Relaxed structures: C2/c ZnSiO3(110) on R-3c Ga2O3(10-11)

2 cells of ZnSiO3(110) on 3 of Ga2O3(10-11), with [001] along [1-10-1]; the film is strained by +2.9% and +0.6% in the plane and −0.9% along its normal. The learned potential PET-MAD placed the film on the substrate, for up to three pairs of terminations. DFT then relaxed up to 6 Å on each side of the interface, with the rest of the substrate held and the rest of the film rigid, and the same atoms of each slab alone.

The interface (54 Ga, 153 O, 24 Si and 24 Zn atoms), relaxed in r2SCAN+rVV10:
255
Lattice="2.4927 4.6996 0 -12.4637 4.6996 0 0 0 51.2" pbc="T T F"
O -8.932 4.528 6.543
O -3.947 4.528 6.543
O 1.039 4.528 6.543
Ga -7.424 3.928 7.287
Ga -2.439 3.928 7.287
Ga -9.917 8.627 7.287
O -6.186 2.564 7.395
O -1.2 2.564 7.395
O -8.678 7.264 7.395
Ga -2.193 0.969 7.75
Ga -9.672 5.668 7.75
Ga -4.686 5.668 7.75
O -11.502 5.424 8.034
O -6.516 5.424 8.034
O -1.531 5.424 8.034
O -8.264 3.15 8.849
O -3.278 3.15 8.849
O -10.757 7.849 8.849
Ga -4.959 2.318 8.948
Ga 0.027 2.318 8.948
Ga -7.451 7.018 8.948
O -1.404 0.952 9.514
O -8.883 5.652 9.514
O -3.897 5.652 9.514
Ga -7.482 4.293 10.097
Ga -2.497 4.293 10.097
Ga -9.975 8.993 10.097
O -5.724 3.575 10.289
O -0.738 3.575 10.289
O -8.216 8.275 10.289
O -11.687 6.022 10.756
O -6.702 6.022 10.756
O -1.716 6.022 10.756
Ga -9.963 5.304 11.112
Ga -4.978 5.304 11.112
Ga 0.008 5.304 11.112
O -8.486 3.942 11.632
O -3.5 3.942 11.632
O 1.485 3.942 11.632
Ga -4.986 2.582 12.006
Ga 0 2.582 12.006
Ga -7.478 7.282 12.006
O -1.736 1.837 12.381
O -9.215 6.537 12.381
O -4.229 6.537 12.381
O -10.727 4.328 12.82
O -5.742 4.328 12.82
O -0.756 4.328 12.82
Ga -7.478 3.583 13.196
Ga -2.493 3.583 13.196
Ga -9.971 8.283 13.196
O -4.005 2.238 13.628
O 0.98 2.238 13.628
O -6.498 6.938 13.628
Ga -9.971 5.593 14.061
Ga -4.986 5.593 14.061
Ga 0 5.593 14.061
O -8.235 4.848 14.436
O -3.249 4.848 14.436
O 1.736 4.848 14.436
O -6.722 2.64 14.875
O -1.736 2.64 14.875
O -9.215 7.339 14.875
Ga -4.985 1.894 15.251
Ga 0 1.895 15.251
Ga -7.478 6.594 15.251
O -10.951 5.249 15.683
O -5.966 5.249 15.683
O -0.98 5.249 15.683
Ga -7.478 3.905 16.116
Ga -2.493 3.905 16.116
Ga -9.971 8.604 16.116
O -4.229 3.159 16.491
O 0.756 3.159 16.491
O -6.722 7.859 16.491
O -0.756 0.951 16.93
O -8.235 5.65 16.93
O -3.249 5.65 16.93
Ga -9.971 4.905 17.306
Ga -4.986 4.905 17.306
Ga 0 4.905 17.306
O -6.498 3.561 17.738
O -1.513 3.561 17.738
O -8.991 8.26 17.738
Ga -4.986 2.216 18.171
Ga 0 2.216 18.171
Ga -7.478 6.915 18.171
O -3.249 1.471 18.546
O -10.727 6.17 18.546
O -5.742 6.17 18.546
O -9.215 3.962 18.985
O -4.229 3.962 18.985
O 0.756 3.962 18.985
Ga -7.483 3.223 19.375
Ga -2.497 3.209 19.35
Ga -9.963 7.928 19.4
O -3.504 6.572 19.741
O -0.991 1.864 19.754
O -8.468 6.575 19.775
Ga -9.959 5.213 20.245
Ga -5.027 5.212 20.215
Ga 0.004 5.197 20.22
O -6.731 4.475 20.642
O -1.726 4.461 20.559
O -11.652 4.456 20.661
O -3.257 2.214 21.062
O -10.715 6.924 21.096
O -5.756 6.947 21.069
Ga -0.006 1.495 21.317
Ga -2.517 6.145 21.278
Ga -7.503 6.25 21.375
O -3.972 4.822 21.775
O 1.094 4.838 21.768
O -8.929 4.896 21.859
Ga -2.52 3.431 22.358
Ga -7.458 3.512 22.376
Ga -9.93 8.109 22.496
O -5.838 2.566 22.568
O -0.775 2.734 22.562
O -8.267 7.285 22.731
O -1.669 5.093 23.086
O -6.497 5.157 23.306
Ga 0.139 4.524 23.372
O -11.577 5.029 23.445
Ga -4.683 4.902 23.511
Ga -9.716 4.833 23.606
O 1.285 3.084 23.927
O -8.613 3.336 23.895
O -3.705 3.33 23.926
Ga -4.775 1.878 24.016
Ga -0.153 1.747 24.233
O -1.888 1.169 24.449
Ga -7.264 6.561 24.357
O -3.729 5.869 24.845
O -8.996 5.926 24.954
O -6.129 6.341 25.9
O -0.06 1.858 26.141
Zn -4.383 5.402 26.548
O -2.768 2.814 26.635
Zn -9.681 6.786 26.562
O -8.008 7.955 26.584
Zn -11.631 4.884 26.854
Si -1.302 2.388 27.121
O 1.872 3.709 27.121
Si -6.662 7.244 27.134
O -5.464 3.978 27.276
Zn -4.298 2.439 27.603
O -8.086 3.637 27.7
O -0.655 3.688 27.903
O -10.537 5.773 28.137
O -3.208 5.853 28.078
O -1.51 1.181 28.218
Si 0.841 4.251 28.233
Si -6.733 4.404 28.213
O -6.885 6.046 28.253
O -3.106 3.602 29.59
Si -2.992 5.248 29.581
O -6.426 3.914 29.721
Si -10.372 5.228 29.651
O -7.95 8.287 29.673
O 1.175 3.831 29.755
O -1.487 5.798 29.953
O -8.894 5.709 30.123
Zn -0.137 2.759 30.603
Zn -5.181 7.516 30.622
Si -3.238 2.365 30.692
O -11.483 5.758 30.742
O -4.03 5.78 30.722
Si -8.186 7.045 30.729
O -1.761 1.922 31.164
O -6.716 6.602 31.256
Zn -5.66 4.806 31.437
Zn 1.818 4.806 31.437
O -4.241 2.869 31.872
O -9.226 7.569 31.872
O -7.029 3.636 32.321
O 0.449 3.636 32.321
Zn -10.593 6.397 32.756
Zn -3.115 6.397 32.756
O -9.533 4.594 33.001
O -2.054 4.594 33.001
O 0.218 0.709 33.412
O -4.767 5.408 33.412
Si -8.054 4.141 33.486
Si -0.575 4.141 33.486
Zn -3.65 3.696 33.605
Zn -8.636 8.395 33.605
O -7.307 5.4 34.217
O 0.171 5.4 34.217
O -4.949 2.588 34.508
O -0.78 2.89 34.528
O -9.935 7.288 34.508
O -5.765 7.589 34.528
Si -0.817 1.257 34.558
Si -5.803 5.957 34.558
Si -4.618 2.083 36.006
O -9.639 5.151 36.037
O -2.161 5.151 36.037
Si -9.604 6.783 36.006
O -0.485 0.752 36.055
O -5.47 5.452 36.055
O -3.115 2.64 36.349
O -8.1 7.34 36.349
Zn -6.771 4.345 36.959
Zn 0.707 4.345 36.959
Si -9.845 3.9 37.078
Si -2.367 3.9 37.078
O -5.655 2.63 37.154
O -10.64 7.33 37.154
O -8.367 3.445 37.565
O -0.889 3.445 37.565
Zn 0.174 1.642 37.807
Zn -4.811 6.342 37.807
O -10.87 4.405 38.243
O -3.392 4.405 38.243
O -1.195 0.472 38.692
O -6.181 5.171 38.692
Zn -4.759 3.233 39.127
Zn -9.744 7.933 39.127
O -3.698 1.43 39.372
O -8.684 6.13 39.372
Si -2.212 1.014 39.844
Si -7.198 5.714 39.844
O 1.075 2.271 39.853
O -3.911 6.971 39.853
Zn -10.258 5.235 39.982
Zn -2.78 5.235 39.982
O -1.489 2.33 40.491
O -6.474 7.029 40.491
O -4.027 4.093 40.821
O -9.013 8.793 40.821
Si -7.483 2.85 40.938
Si -0.005 2.85 40.938
O -7.339 4.487 40.944
O 0.139 4.487 40.944
Si -3.733 3.692 42.365
Si -8.718 8.392 42.365
O -3.623 2.065 42.503
O 0.119 2.295 42.464
O -8.608 6.765 42.503
O -4.867 6.994 42.464
O -9.786 4.379 42.739
O -2.307 4.379 42.739
Zn -1.191 1.023 43.084
Zn -6.176 5.722 43.084
O -4.967 4.204 43.284
O -9.952 8.903 43.284
Si -9.034 5.569 43.606
Si -1.556 5.569 43.606
Zn -6.17 2.848 43.921
Zn 1.308 2.848 43.921
O -7.584 4.981 44.07
O -0.105 4.981 44.07
O -10.072 6.2 44.643
O -2.594 6.2 44.643

The strained slab of C2/c ZnSiO3(110) alone (72 O, 24 Si and 24 Zn atoms), relaxed in r2SCAN+rVV10:
120
Lattice="2.4927 4.6996 0 -12.4637 4.6996 0 0 0 32" pbc="T T F"
O -5.433 6.629 6.613
O -0.257 1.789 6.725
O -2.775 2.958 7.242
Zn -11.647 5.074 7.347
O -7.89 7.871 7.261
Zn -4.344 5.344 7.409
Si -1.315 2.429 7.736
Si -6.437 7.255 7.685
O 2.017 3.813 8.031
O -5.46 3.9 8.015
Zn -4.236 2.373 8.209
Zn -9.258 7.023 8.279
O -8.134 3.705 8.556
O -0.623 3.692 8.565
O -3.075 5.788 8.813
O -6.853 6.027 8.764
O -1.706 1.279 8.896
Si -6.712 4.396 8.93
O -10.525 5.722 8.865
Si 0.812 4.347 8.964
Si -2.943 5.216 10.342
O -3.085 3.579 10.352
Si -10.41 5.178 10.389
O -8.06 8.239 10.37
O 1.104 3.917 10.503
O -6.415 3.992 10.47
O -8.92 5.69 10.846
O -1.46 5.743 10.784
Zn -0.162 2.793 11.329
Zn -5.148 7.525 11.33
O -4.031 5.791 11.425
Si -3.226 2.349 11.452
O -11.49 5.759 11.472
Si -8.207 7.021 11.479
O -1.747 1.932 11.943
O -6.716 6.624 11.954
Zn -5.665 4.81 12.179
Zn 1.813 4.81 12.179
O -4.246 2.874 12.615
O -9.231 7.573 12.615
O -7.034 3.64 13.064
O 0.444 3.64 13.064
Zn -10.598 6.401 13.499
Zn -3.12 6.401 13.499
O -9.538 4.598 13.744
O -2.059 4.598 13.744
O 0.213 0.713 14.155
Si -8.059 4.145 14.229
Si -0.58 4.145 14.229
O -4.772 5.413 14.155
Zn -3.655 3.7 14.348
Zn -8.641 8.4 14.348
O -7.312 5.404 14.96
O 0.166 5.404 14.96
Si -0.822 1.262 15.301
O -4.955 2.593 15.251
O -0.785 2.894 15.271
Si -5.808 5.961 15.301
O -9.94 7.292 15.251
O -5.77 7.594 15.271
Si -4.623 2.088 16.749
Si -9.609 6.787 16.749
O -0.49 0.756 16.798
O -9.644 5.155 16.78
O -2.166 5.155 16.78
O -5.476 5.456 16.798
O -3.119 2.645 17.092
O -8.105 7.345 17.092
Zn -6.776 4.349 17.702
Zn 0.702 4.349 17.702
Si -9.85 3.904 17.821
Si -2.372 3.904 17.821
O -5.66 2.635 17.896
O -10.645 7.334 17.896
O -8.372 3.45 18.307
O -0.894 3.45 18.307
Zn 0.169 1.647 18.55
Zn -4.816 6.346 18.55
O -10.875 4.41 18.986
O -3.397 4.41 18.986
O -1.2 0.476 19.435
O -6.186 5.176 19.435
Zn -4.764 3.237 19.87
Zn -9.749 7.937 19.87
O -3.703 1.435 20.115
O -8.689 6.134 20.115
Si -2.217 1.018 20.587
O 1.07 2.276 20.596
Si -7.203 5.718 20.587
O -3.916 6.975 20.596
Zn -10.263 5.24 20.725
Zn -2.785 5.24 20.725
O -1.494 2.334 21.234
O -6.479 7.034 21.234
O -4.032 4.098 21.564
O -9.018 8.797 21.564
Si -7.488 2.855 21.681
Si -0.01 2.855 21.681
O -7.344 4.491 21.687
O 0.134 4.491 21.687
Si -3.738 3.697 23.108
Si -8.723 8.396 23.108
O -3.628 2.07 23.246
O 0.114 2.299 23.207
O -8.613 6.769 23.246
O -4.871 6.998 23.207
O -9.79 4.383 23.482
O -2.312 4.383 23.482
Zn -1.196 1.027 23.827
Zn -6.181 5.726 23.827
O -4.972 4.208 24.027
O -9.957 8.908 24.027
Si -9.039 5.574 24.349
Si -1.561 5.574 24.349
Zn -6.175 2.853 24.664
Zn 1.303 2.853 24.664
O -7.589 4.985 24.813
O -0.11 4.985 24.813
O -10.077 6.204 25.386
O -2.599 6.204 25.386
